Relaxed structures: amorphous SiO2/HfO2 with an oxide layer of 75% Zr and 25% W

Each slab has the added oxide between SiO2 below and HfO2 above. Learned potentials melted, quenched and relaxed it. DFT then relaxed only its middle, for up to 12 steps.

A slab (Hf24O114Si24W2Zr6), relaxed in r2SCAN:
170
Lattice="10.5 0 0 0 10.5 0 0 0 30" pbc="T T F"
O 3.967 4.629 5.482
O 3.258 1.998 5.718
O 1.226 3.705 5.774
O 4.621 7.228 5.815
Si 2.859 3.557 6.077
O 6.643 5.344 6.145
Si 5.016 5.669 6.229
O 9.648 1.973 6.546
O 9.304 4.615 6.525
O 6.356 9.007 6.48
O 3.869 9.921 6.534
O 8.404 7.239 6.583
Si 4.815 8.59 6.749
O 8.76 9.915 6.707
Si 10.417 3.417 6.756
Si 8.084 5.656 6.91
Si 3.644 0.997 6.964
Si 7.81 8.662 7.112
Si 8.967 0.831 7.495
O 5.014 1.647 7.553
O 2.965 3.715 7.689
O 4.716 5.544 7.807
O 2.458 1.23 8.106
O 7.546 1.38 8.053
O 0.539 3.223 8.275
O 4.599 8.04 8.279
O 8.011 5.58 8.539
O 2.336 6.853 8.463
Si 2.073 2.758 8.641
Si 6.07 1.26 8.7
Si 3.93 6.607 8.705
O 7.625 8.585 8.745
O 9.85 0.458 8.789
O 5.637 10.237 9.068
O 10.43 6.488 9.263
O 0.984 8.976 9.354
Si 1.257 7.383 9.59
Si 8.901 6.512 9.707
Si 10.181 9.75 9.816
O 5.968 2.4 9.859
Si 6.624 9.262 9.945
O 2.047 2.609 10.204
O 4.004 6.042 10.216
O 9.284 8.214 10.382
O 7.673 10.05 10.896
O 8.555 5.723 11.034
O 5.778 8.309 10.982
O 1.616 7.297 11.172
O 10.08 10.269 11.298
Si 6.021 2.98 11.383
O 10.221 3.731 11.406
Si 1.265 3.238 11.466
Si 3.709 5.228 11.596
O 4.964 4.2 11.692
O 2.269 4.464 11.741
O 7.533 3.458 11.767
Si 8.858 9.173 11.846
Si 8.829 4.419 11.957
O 5.551 1.722 12.25
O 7.88 7.915 12.393
O 1.291 1.965 12.499
Si 6.348 8.321 12.565
O 3.391 6.34 12.753
Si 1.987 7.182 12.771
O 6.416 9.829 13.129
O 9.604 9.235 13.331
Si 5.571 0.655 13.439
O 8.982 4.926 13.498
O 0.683 6.694 13.637
O 2.214 8.561 13.641
O 4.095 0.077 13.723
O 5.578 7.432 13.66
O 0.667 3.884 14.162
W 1.086 2.182 14.323
O 2.953 2.364 14.583
O 6.312 1.328 14.7
O 9.922 1.572 14.659
Zr 0.223 8.623 14.727
W 10.032 5.333 15.065
O 1.32 0.08 15.236
Zr 3.205 9.709 15.215
Si 5.459 7.15 15.27
O 4.435 5.924 15.527
O 9.528 7.049 15.592
O 1.133 5.376 15.973
O 6.916 7.167 15.951
O 4.634 8.404 16.048
O 9.327 9.57 16.109
O 9.12 4.434 16.229
O 1.856 8.203 16.43
O 4.187 0.586 16.471
O 1.204 2.378 16.468
Zr 3.347 2.462 16.514
Hf 10.143 0.932 16.643
Zr 6.353 1.165 16.622
Zr 2.802 6.273 16.703
O 8.329 1.834 16.914
O 5.259 2.976 16.92
Zr 8.253 8.143 17.124
O 6.686 9.768 17.382
O 3.021 4.253 17.802
O 4.137 6.84 18.213
O 0.228 10.213 18.157
Hf 5.112 8.643 18.309
O 1.68 6.515 18.449
O 9.844 7.633 18.45
O 10.263 2.067 18.525
O 3.177 1.971 18.645
Hf 8.451 3.139 18.555
O 6.84 7.548 18.621
Hf 1.329 8.613 18.581
O 3.197 9.441 18.589
O 6.615 1.906 18.676
Hf 1.372 3.425 18.943
Hf 5.05 3.334 18.978
O 6.944 4.47 18.968
O 9.966 4.503 18.959
O 5.211 10.085 19.834
Hf 10.341 6.231 19.924
Hf 3.273 0.509 20.049
Hf 10.294 0.652 20.049
Hf 3.167 6.207 19.993
O 8.553 10.114 20.011
O 4.736 4.901 20.137
Hf 6.566 6.186 20.05
Hf 6.898 0.615 20.182
O 1.654 4.816 20.3
O 1.468 10.048 20.297
O 8.473 2.225 20.439
O 1.422 2.113 20.503
O 1.454 7.513 20.536
O 4.93 7.455 20.516
O 4.926 2.071 20.562
O 8.464 6.729 20.554
O 3.22 0.96 22.172
O 6.717 0.962 22.17
O 10.215 0.96 22.167
O 3.219 6.21 22.17
O 6.713 6.211 22.172
O 10.218 6.209 22.168
O 3.221 3.487 22.363
O 6.714 3.488 22.364
O 10.219 3.485 22.363
O 3.22 8.737 22.363
O 6.716 8.739 22.362
O 10.217 8.737 22.363
Hf 1.468 7.623 22.649
Hf 1.47 2.372 22.65
Hf 4.967 2.37 22.654
Hf 8.466 2.372 22.652
Hf 4.968 7.62 22.653
Hf 8.467 7.623 22.652
Hf 3.22 4.957 23.754
Hf 6.717 4.956 23.756
Hf 10.219 4.957 23.751
Hf 3.22 10.206 23.755
Hf 6.718 10.208 23.754
Hf 10.219 10.21 23.752
O 1.464 1.003 24.124
O 4.971 1.001 24.13
O 8.47 1.002 24.127
O 4.968 6.25 24.128
O 8.469 6.248 24.122
O 1.465 6.251 24.121
O 1.471 3.809 24.178
O 4.966 3.807 24.185
O 8.467 3.807 24.178
O 1.47 9.061 24.176
O 4.969 9.058 24.181
O 8.467 9.059 24.178

A slab (Hf24O114Si24W2Zr6), relaxed in r2SCAN:
170
Lattice="10.5 0 0 0 10.5 0 0 0 30" pbc="T T F"
O 2.502 4.258 5.254
O 5.231 5.897 5.476
O 10.445 3.09 5.672
Si 3.899 4.96 5.903
O 7.493 2.953 6.097
O 7.966 6.501 6.132
O 4.702 3.563 6.231
Si 1.437 3.488 6.267
Si 9.06 3.06 6.612
Si 6.396 6.218 6.62
O 0.376 6.528 6.645
O 2.119 2.193 6.931
O 3.147 6.063 6.876
Si 6.14 3.351 6.98
Si 9.309 6.097 7.015
O 9.16 4.525 7.257
O 5.918 7.503 7.475
O 9.197 1.808 7.646
O 1.319 4.409 7.627
O 6.425 4.864 7.557
Si 1.668 5.991 7.566
O 5.834 2.175 8.05
O 5.696 10.062 8.214
O 3.481 0.656 8.296
Si 2.323 1.757 8.483
O 9.209 6.753 8.464
Si 6.169 8.598 8.635
Si 5.029 0.92 8.714
O 7.749 8.847 8.826
O 0.892 1.212 9.005
O 1.892 6.64 9.046
Si 9.854 1.72 9.128
O 2.963 2.772 9.576
Si 8.378 7.524 9.623
O 9.716 3.095 10.047
O 9.164 0.59 10.056
O 5.385 8.717 10.117
O 5.391 0.869 10.306
O 7.05 6.757 10.278
Si 2.662 6.436 10.445
O 4.25 6.623 10.385
O 9.552 7.715 10.715
O 2.49 4.937 10.911
Si 5.87 9.985 11.05
Si 2.696 3.381 11.058
Si 5.671 6.614 11.241
O 7.432 9.549 11.236
O 1.666 7.277 11.43
Si 8.615 0.117 11.489
Si 10.315 3.653 11.472
O 10.323 5.28 11.457
O 1.255 2.906 11.609
Si 0.091 6.876 11.648
O 5.8 5.059 11.799
O 3.92 3.145 12.07
O 7.785 1.252 12.28
O 9.763 9.965 12.443
O 5.49 7.632 12.485
O 5.375 10.32 12.571
Si 5.072 4.028 12.822
O 9.552 3.244 12.884
O 10.246 7.379 13.144
O 6.014 2.911 13.519
Si 9.801 8.858 13.631
Zr 6.581 1.102 13.828
Zr 4.51 8.837 13.883
O 0.885 1.83 14.027
O 4.498 4.907 14.042
O 3.162 10.309 14.18
O 8.34 8.703 14.31
O 3.384 7.271 14.354
W 9.79 2.487 14.615
O 8.503 1.272 14.724
O 0.402 9.342 14.738
Si 4.325 6.152 15.023
O 5.975 9.785 15.073
O 5.711 7.04 15.288
Zr 2.217 1.061 15.393
O 3.266 2.731 15.44
O 9.159 3.952 15.539
Zr 7.366 7.999 15.87
O 6.127 1.526 16.226
Si 0.686 8.776 16.244
O 0.091 1.924 16.308
O 3.772 5.563 16.45
O 1.798 7.643 16.41
O 3.839 10.154 16.6
O 9.692 8.226 16.696
W 5.549 0.036 16.976
O 8.144 6.502 16.998
O 1.193 10.147 17.005
Hf 3.446 3.511 17.242
Zr 8.38 4.416 17.397
O 6.611 9.115 17.436
O 6.415 4.442 17.539
O 2.619 1.704 17.612
Zr 2.681 6.714 17.96
Si 9.531 7.13 17.989
Hf 10.234 1.156 18.131
O 2.098 4.687 18.13
O 10.003 5.52 18.195
O 8.752 10.367 18.329
O 8.665 2.624 18.417
Hf 2.836 10.449 18.597
O 5.009 0.533 18.701
O 0.517 7.72 18.653
O 3.498 8.521 18.746
O 4.567 3.222 19.029
O 4.558 6.326 18.972
O 0.691 2.707 19.139
O 8.443 7.7 19.18
Hf 5.827 4.851 19.391
O 1.025 0.032 19.507
O 7.917 4.837 19.691
Hf 0.932 4.709 19.926
O 2.191 6.362 20.083
Hf 8.172 9.97 20.118
O 3.125 1.025 20.435
O 6.882 1.101 20.389
Hf 4.965 1.852 20.448
Hf 8.228 2.74 20.429
Hf 4.629 7.762 20.486
O 9.487 1.091 20.56
Hf 0.977 7.95 20.574
Hf 1.179 1.734 20.76
O 10.198 6.226 20.838
Hf 8.217 6.59 20.805
O 6.159 6.325 20.867
O 6.26 8.963 20.888
O 6.207 3.478 21.018
O 2.294 3.598 21.016
O 9.92 3.633 21.121
O 2.819 8.751 21.139
O 9.659 8.9 21.113
O 1.018 2.373 22.695
O 4.515 2.373 22.696
O 8.017 2.375 22.695
O 1.019 7.623 22.697
O 4.516 7.623 22.698
O 8.02 7.624 22.697
O 1.023 4.9 22.892
O 4.522 4.899 22.892
O 8.023 4.902 22.889
O 1.021 10.149 22.891
O 4.521 10.149 22.892
O 8.022 10.15 22.889
Hf 2.771 3.785 23.181
Hf 6.272 3.786 23.179
Hf 9.772 3.787 23.179
Hf 2.771 9.035 23.183
Hf 6.271 9.037 23.181
Hf 9.771 9.036 23.182
Hf 1.022 1.122 24.279
Hf 4.522 1.122 24.28
Hf 8.022 1.123 24.278
Hf 1.024 6.371 24.282
Hf 4.524 6.37 24.282
Hf 8.023 6.371 24.281
O 2.768 2.415 24.654
O 6.269 2.416 24.65
O 9.769 2.416 24.651
O 2.774 5.223 24.706
O 6.274 5.224 24.705
O 9.773 5.225 24.705
O 2.769 7.665 24.657
O 6.269 7.666 24.653
O 9.771 7.666 24.655
O 2.772 10.473 24.706
O 6.273 10.475 24.704
O 9.771 10.474 24.705

A slab (Hf24O114Si24W2Zr6), relaxed in r2SCAN:
170
Lattice="10.5 0 0 0 10.5 0 0 0 29" pbc="T T F"
O 4.016 4.548 5.052
O 9.2 5.596 5.124
O 5.059 8.904 5.133
O 1.372 5.433 5.171
O 3.246 7.139 5.231
O 6.581 5.103 5.258
O 7.426 7.683 5.297
O 5.934 2.507 5.416
O 7.062 10.428 5.37
O 8.515 2.015 5.519
O 2.529 9.743 5.51
Si 2.9 5.617 5.639
O 0.161 3.307 5.692
Si 5.436 4.038 5.723
Si 7.759 6.128 5.706
O 0.315 0.647 5.822
Si 0.003 4.905 5.845
Si 3.629 8.592 5.803
Si 6.535 8.962 5.799
Si 7.073 1.446 5.949
Si 9.963 1.967 6.221
Si 1.467 10.311 6.595
O 5.168 4.098 7.338
O 2.956 5.472 7.264
O 7.894 6.068 7.317
O 0.84 8.974 7.313
O 10.377 5.223 7.444
O 3.792 8.636 7.439
O 6.391 8.9 7.438
O 7.075 1.338 7.568
O 2.117 0.875 7.668
O 9.82 1.981 7.842
O 5.305 6.587 7.798
O 4.625 1.343 8.147
Si 4.356 5.309 8.063
Si 5.158 8.145 8.18
Si 9.157 5.873 8.297
O 9.525 7.396 8.677
Si 10.383 8.765 8.663
Si 6.082 1.586 8.782
Si 3.196 1.128 8.868
O 9.432 10.097 8.85
Si 9.743 1.169 9.231
O 6.476 3.037 9.379
O 8.685 4.778 9.411
O 4.181 5.219 9.654
O 2.922 2.416 9.833
O 5.201 8.447 9.783
O 6.155 0.413 9.903
O 3.494 10.398 9.917
O 0.758 8.546 9.983
O 8.753 2.124 10.099
Si 7.879 3.507 10.057
O 0.57 1.016 10.176
Si 4.972 9.926 10.448
O 2.795 7.516 11.153
Si 3.146 2.608 11.448
Si 1.399 8.277 11.42
O 7.425 3.97 11.516
Zr 3.792 5.838 11.475
Si 0.866 0.725 11.753
O 4.668 2.121 11.849
O 2.923 4.144 11.888
O 1.521 9.778 12.06
O 5.115 10.073 12.069
O 1.994 1.775 12.246
O 7.278 1.097 12.431
O 9.95 0.859 12.538
Si 5.646 1.045 12.634
O 5.468 5.6 12.611
O 0.669 7.47 12.643
Si 7.005 4.964 12.696
O 7.985 6.236 12.668
O 8.324 9.212 12.941
Si 8.529 0.291 13.072
O 3.347 6.736 13.678
O 6.944 4.035 14.023
Zr 8.445 7.528 14.083
O 5.517 1.381 14.203
Zr 1.593 7.926 14.441
O 6.412 7.128 14.617
O 8.646 0.579 14.747
W 4.785 6.405 14.777
O 10.231 8.887 14.843
O 2.716 9.527 14.761
O 9.362 5.963 14.956
O 4.758 4.717 15.346
Zr 5.932 2.951 15.389
O 8.105 8.671 16.116
W 9.432 10.072 16.075
Zr 2.79 0.337 16.182
Zr 9.398 4.455 16.176
O 1.209 7.154 16.166
O 4.202 7.329 16.159
O 0.675 0.289 16.279
O 4.13 1.998 16.266
O 7.81 3.045 16.27
O 0.533 3.441 16.26
O 8.88 0.727 17.514
O 9.46 6.16 17.686
O 3.061 9.457 17.686
O 5.947 3.729 17.912
O 6.134 6.499 17.858
O 9.756 8.921 17.887
O 6.008 1.244 18.003
O 2.485 1.372 18.044
O 6.084 9.006 18.049
Hf 0.95 2.732 18.147
O 2.638 3.904 18.07
Hf 0.695 7.434 18.059
Hf 7.719 7.737 18.127
O 9.462 3.53 18.207
Hf 7.658 2.386 18.289
Hf 4.28 2.467 18.327
O 2.594 6.841 18.323
Hf 4.418 7.719 18.257
O 0.569 1.029 19.416
Hf 6.073 5.107 19.46
Hf 2.509 10.348 19.5
Hf 9.53 10.291 19.483
Hf 6.029 10.374 19.523
Hf 9.468 5.054 19.563
Hf 2.61 5.225 19.576
O 0.66 6.168 19.651
O 7.835 6.259 19.672
O 4.257 0.992 19.773
O 7.841 0.966 19.801
O 4.441 6.268 19.754
O 0.908 8.955 19.846
O 0.853 3.717 19.948
O 7.687 3.693 19.949
O 7.873 8.895 19.861
O 4.336 3.754 19.986
O 4.25 8.969 19.95
O 2.558 4.841 21.614
O 6.06 4.842 21.613
O 9.558 4.841 21.613
O 2.557 10.093 21.626
O 6.06 10.092 21.623
O 9.556 10.093 21.628
O 2.558 2.312 21.813
O 6.056 2.313 21.814
O 9.556 2.314 21.814
O 2.558 7.567 21.818
O 6.057 7.566 21.817
O 9.558 7.566 21.818
Hf 0.808 3.427 22.095
Hf 4.307 3.426 22.097
Hf 7.806 3.428 22.096
Hf 0.808 8.681 22.11
Hf 4.308 8.679 22.108
Hf 7.807 8.68 22.109
Hf 2.557 0.844 23.208
Hf 6.057 0.842 23.207
Hf 9.556 0.845 23.209
Hf 2.557 6.088 23.2
Hf 6.057 6.089 23.2
Hf 9.557 6.088 23.2
O 0.807 1.989 23.625
O 4.306 1.987 23.628
O 7.805 1.989 23.626
O 0.807 4.793 23.57
O 4.308 4.793 23.57
O 7.81 4.794 23.57
O 0.807 7.233 23.629
O 4.306 7.233 23.63
O 7.805 7.234 23.628
O 0.808 10.047 23.585
O 4.311 10.045 23.582
O 7.805 10.046 23.584

A slab (Hf24O114Si24W2Zr6), relaxed in r2SCAN:
170
Lattice="10.5 0 0 0 10.5 0 0 0 30" pbc="T T F"
O 6.726 3.791 5.324
O 4.233 2.712 5.394
O 1.91 1.123 5.783
O 9.252 4.657 5.82
Si 5.255 3.833 6.009
O 4.84 5.424 5.988
O 0.233 6.815 6.137
O 0.331 9.541 6.159
Si 3.357 1.663 6.31
Si 7.985 3.82 6.352
O 4.16 0.255 6.538
O 8.543 8.26 6.613
O 8.288 2.269 6.67
Si 10.364 5.351 6.775
Si 10.164 8.204 6.772
Si 1.011 0.326 6.885
O 1.026 4.237 6.918
O 6.202 9.382 7.012
O 4.175 7.852 7.144
Si 4.406 6.244 7.354
Si 4.647 9.438 7.391
O 10.489 1.35 7.59
O 2.946 2.609 7.591
O 5.408 3.419 7.606
O 7.623 4.59 7.742
O 3.037 5.492 7.744
Si 7.622 9.087 7.665
Si 8.918 1.454 7.909
Si 2.288 4.052 7.919
O 8.337 10.475 8.002
O 1.908 10.267 8.109
O 9.9 5.67 8.308
O 10.433 8.205 8.386
Si 6.268 4.406 8.595
O 5.475 5.844 8.562
O 4.267 9.809 8.932
O 7.386 8.302 9.051
O 8.599 2.178 9.306
Si 10.288 6.881 9.313
Si 2.718 9.836 9.425
O 2.029 3.997 9.541
O 6.259 3.804 10.078
O 1.033 6.323 10.147
O 2.735 8.42 10.295
O 9.333 7.476 10.483
Si 8.096 8.542 10.495
Si 8.61 1.278 10.716
O 8.41 10.152 10.689
O 2.272 0.15 10.794
Si 1.54 4.934 10.784
O 10.081 1.568 11.288
O 0.345 4.125 11.539
O 7.444 1.993 11.592
Si 6.605 3.376 11.609
O 7.186 7.954 11.664
Si 2.787 9.331 11.69
O 2.613 5.402 11.949
O 7.333 4.683 12.235
Si 0.157 2.691 12.283
O 4.201 9.948 12.263
O 5.324 3.093 12.596
O 1.638 2.254 12.788
O 4.931 7.583 12.767
Zr 6.721 6.453 12.86
O 2.259 8.318 12.861
Si 5.069 9.13 13.344
Zr 3.171 6.583 13.409
O 0.494 10.326 13.402
O 9.647 2.762 13.539
O 6.505 9.755 13.73
O 4.976 5.427 13.795
Si 4.879 3.807 13.994
Si 2.331 2.267 14.216
O 10.359 7.594 14.231
O 3.293 3.579 14.291
O 7.831 6.864 14.379
O 3.265 1.004 14.577
W 0.325 9.303 14.749
O 9.771 5.144 14.809
O 4.328 8.88 14.773
Si 9.275 6.635 15.076
O 5.727 3.375 15.289
O 1.202 2.416 15.425
Hf 9.63 3.296 15.412
O 2.318 6.497 15.367
Hf 7.254 10.168 15.518
O 9.337 9.853 15.56
O 8.178 1.669 15.851
O 1.741 9.504 15.852
Hf 3.704 10.29 16
O 5.673 0.681 16.317
O 6.908 8.589 16.549
O 9.262 7.165 16.588
Zr 6.69 2.612 16.834
O 8.137 4.121 16.809
O 2.996 4.55 17.022
O 0.223 4.02 17.114
W 2.558 6.313 17.168
O 3.637 7.811 17.291
Zr 1.908 2.866 17.417
O 3.05 1.058 17.488
Hf 8.013 7.823 18.021
O 1.069 6.566 18.13
Hf 9.243 4.214 18.504
O 7.952 9.877 18.599
O 8.193 2.408 18.658
O 5.669 2.49 18.674
O 6.264 6.759 18.697
O 0.384 2.294 18.817
O 0.269 9.865 18.84
O 8.728 6.064 18.953
O 5.067 9.742 19.02
O 3.304 6.025 19.144
Zr 9.36 0.735 19.231
Hf 4.219 1.154 19.218
O 2.951 2.961 19.238
Hf 4.508 7.723 19.208
O 2.759 8.225 20.183
Zr 1.577 6.384 20.294
O 7.92 8.034 20.31
O 2.675 0.728 20.439
Hf 6.861 2.728 20.415
O 8.265 4.212 20.448
Hf 7.187 6.05 20.45
Hf 1.366 9.621 20.434
Hf 6.781 9.696 20.401
Hf 1.498 2.51 20.491
O 0.75 4.49 20.628
O 7.98 0.86 20.726
O 5.452 1.062 20.905
O 5.771 4.469 20.892
O 0.343 7.852 20.918
O 0.166 0.919 20.958
O 5.485 7.912 20.962
O 1.49 2.691 22.561
O 6.74 2.694 22.56
O 1.488 6.181 22.562
O 6.739 6.184 22.562
O 1.486 9.682 22.558
O 6.736 9.687 22.557
O 9.459 9.685 22.749
O 4.212 2.684 22.761
O 9.461 2.685 22.755
O 4.21 6.182 22.762
O 9.46 6.184 22.758
O 4.208 9.68 22.755
Hf 0.074 0.935 23.041
Hf 5.322 0.932 23.042
Hf 0.076 4.435 23.045
Hf 5.327 4.434 23.049
Hf 0.073 7.934 23.041
Hf 5.322 7.932 23.044
Hf 2.738 2.681 24.148
Hf 7.988 2.683 24.145
Hf 2.736 6.179 24.15
Hf 7.988 6.184 24.147
Hf 2.735 9.678 24.145
Hf 7.987 9.684 24.141
O 1.44 0.935 24.515
O 6.691 0.937 24.514
O 1.443 4.434 24.523
O 6.694 4.437 24.524
O 1.439 7.931 24.517
O 6.692 7.938 24.516
O 3.88 0.926 24.568
O 9.132 0.932 24.566
O 3.886 4.43 24.574
O 9.136 4.432 24.568
O 3.881 7.931 24.572
O 9.132 7.937 24.567

A slab (Hf24O114Si24W2Zr6), relaxed in r2SCAN:
170
Lattice="10.5 0 0 0 10.5 0 0 0 30" pbc="T T F"
O 2.177 1.953 5.156
O 4.917 3.121 5.418
O 10.025 1.533 5.574
O 7.594 2.522 5.67
O 1.139 9.95 5.676
O 7.888 10.375 5.803
Si 1.027 1.058 5.934
Si 3.613 2.255 5.929
O 4.228 0.771 6.103
Si 8.544 1.323 6.218
O 7.317 7.693 6.2
Si 6.32 3.353 6.255
O 6.665 4.953 6.262
O 0.892 7.412 6.414
O 9.104 5.886 6.535
O 3.289 8.769 6.554
Si 1.653 8.799 6.723
O 0.946 4.78 6.757
Si 7.544 6.204 6.842
Si 7.343 9.203 6.803
Si 0.102 6.146 7.064
Si 4.272 9.977 7.072
O 3.107 3.1 7.229
O 5.803 9.532 7.195
O 1.308 1.248 7.539
O 6.145 2.661 7.733
Si 2.081 4.221 7.764
O 8.712 1.345 7.863
O 3.034 5.487 8.12
O 8.376 9.32 8.083
O 1.35 9.315 8.264
O 7.179 6.339 8.421
O 3.615 0.023 8.457
O 10.498 6.438 8.644
Si 2.012 0.276 8.651
Si 8.544 0.18 8.987
O 5.121 4.627 9.048
O 1.386 3.54 9.087
Si 5.926 3.266 9.223
Si 4.043 5.783 9.343
O 4.893 7.196 9.268
Si 6.443 6.973 9.72
O 9.843 0.037 9.883
O 7.309 0.677 9.931
O 7.327 3.626 9.998
O 1.842 0.625 10.214
O 5.042 2.32 10.173
Si 10.368 6.159 10.231
O 7.237 8.211 10.429
O 8.877 5.699 10.575
Si 1.176 3.443 10.691
O 3.298 5.692 10.744
O 0.38 7.553 10.862
Si 0.377 0.606 10.963
Si 7.607 4.839 11.047
O 0.705 4.978 11.045
O 6.394 5.903 10.95
O 0.139 2.225 11.177
Si 6.986 0.688 11.523
O 2.511 3.112 11.521
O 5.401 0.318 11.797
O 3.247 8.28 11.788
Zr 4.148 2.141 11.895
Si 7.612 8.483 12.018
O 0.365 9.969 12.127
O 7.917 10.054 12.148
Si 0.103 8.335 12.286
O 7.352 1.937 12.449
Zr 2.612 6.448 12.466
O 7.687 4.387 12.586
O 9.029 7.915 12.566
Zr 4.463 9.255 12.812
O 6.254 8.208 12.863
O 5.234 3.276 13.047
O 3.249 0.66 13.317
Si 6.849 3.21 13.335
O 1.131 7.65 13.297
O 4.133 6.468 13.646
O 1.81 4.62 13.78
O 9.922 5.801 14.179
O 7.385 6.368 14.537
O 4.487 8.93 14.782
O 0.704 0.6 14.892
O 7.12 3.227 14.925
Zr 5.593 7.102 14.861
W 2.383 0.887 14.965
W 0.63 4.756 15.074
Si 8.826 6.552 15.184
O 6.085 0.848 15.486
O 2.724 2.516 15.636
O 9.269 8.036 15.667
O 0.016 3.209 15.768
O 6.697 8.666 15.979
O 3.093 10.375 16.236
O 1.464 5.627 16.363
O 9.008 5.551 16.449
Hf 5.235 9.973 16.441
O 5.024 6.451 16.616
Hf 6.595 2.443 16.66
Hf 8.296 9.031 17.067
O 5.056 3.577 17.209
O 8.55 0.746 17.429
O 4.882 1.122 17.737
Hf 9.937 2.353 17.682
O 8.086 3.339 17.737
O 1.326 1.433 17.84
Zr 3.235 2.365 17.767
Zr 4.695 5.397 18.201
O 7.933 7.527 18.281
Hf 8.601 5.372 18.358
O 6.527 9.807 18.352
O 2.916 4.182 18.486
O 10.395 4.158 18.54
Hf 1.399 5.586 18.51
O 3.07 6.847 18.453
O 10.302 6.789 18.557
O 6.607 5.521 18.834
O 10.008 9.621 18.932
O 3.129 9.707 19.134
Hf 1.327 0.116 19.539
Hf 4.938 0.188 19.617
Hf 8.266 0.285 19.605
O 9.941 1.646 19.661
O 3.225 1.685 19.721
O 6.632 1.505 19.854
Hf 6.688 7.389 20.035
Hf 3.184 7.805 20.199
Hf 9.953 7.872 20.19
O 4.78 6.19 20.33
O 5.104 8.725 20.323
O 1.533 6.058 20.431
O 8.506 6.178 20.41
O 1.3 8.714 20.489
O 8.133 8.898 20.518
O 8.389 3.506 21.247
O 1.39 3.426 21.305
O 4.909 3.486 21.264
O 1.33 0.868 21.445
O 4.834 0.921 21.532
O 8.449 0.975 21.553
Hf 3.161 2.512 21.707
Hf 6.656 2.505 21.715
Hf 10.123 2.504 21.711
O 3.133 6.927 22.12
O 6.635 6.926 22.115
O 10.147 6.923 22.119
Hf 1.404 5.389 22.319
Hf 4.904 5.393 22.317
Hf 8.409 5.39 22.317
O 3.153 4.404 22.816
O 6.654 4.406 22.814
O 10.153 4.4 22.824
O 3.138 9.497 22.797
O 6.643 9.499 22.785
O 10.138 9.493 22.8
Hf 1.383 0.096 23.344
Hf 4.885 0.098 23.334
Hf 8.386 0.098 23.346
O 3.143 1.434 23.499
O 6.642 1.434 23.501
O 10.144 1.43 23.517
Hf 3.14 7.829 23.926
Hf 6.641 7.834 23.921
Hf 10.144 7.826 23.927
O 1.395 6.575 24.064
O 4.894 6.579 24.058
O 8.394 6.581 24.055
O 1.39 9.016 24.646
O 4.896 9.02 24.637
O 8.383 9.019 24.646
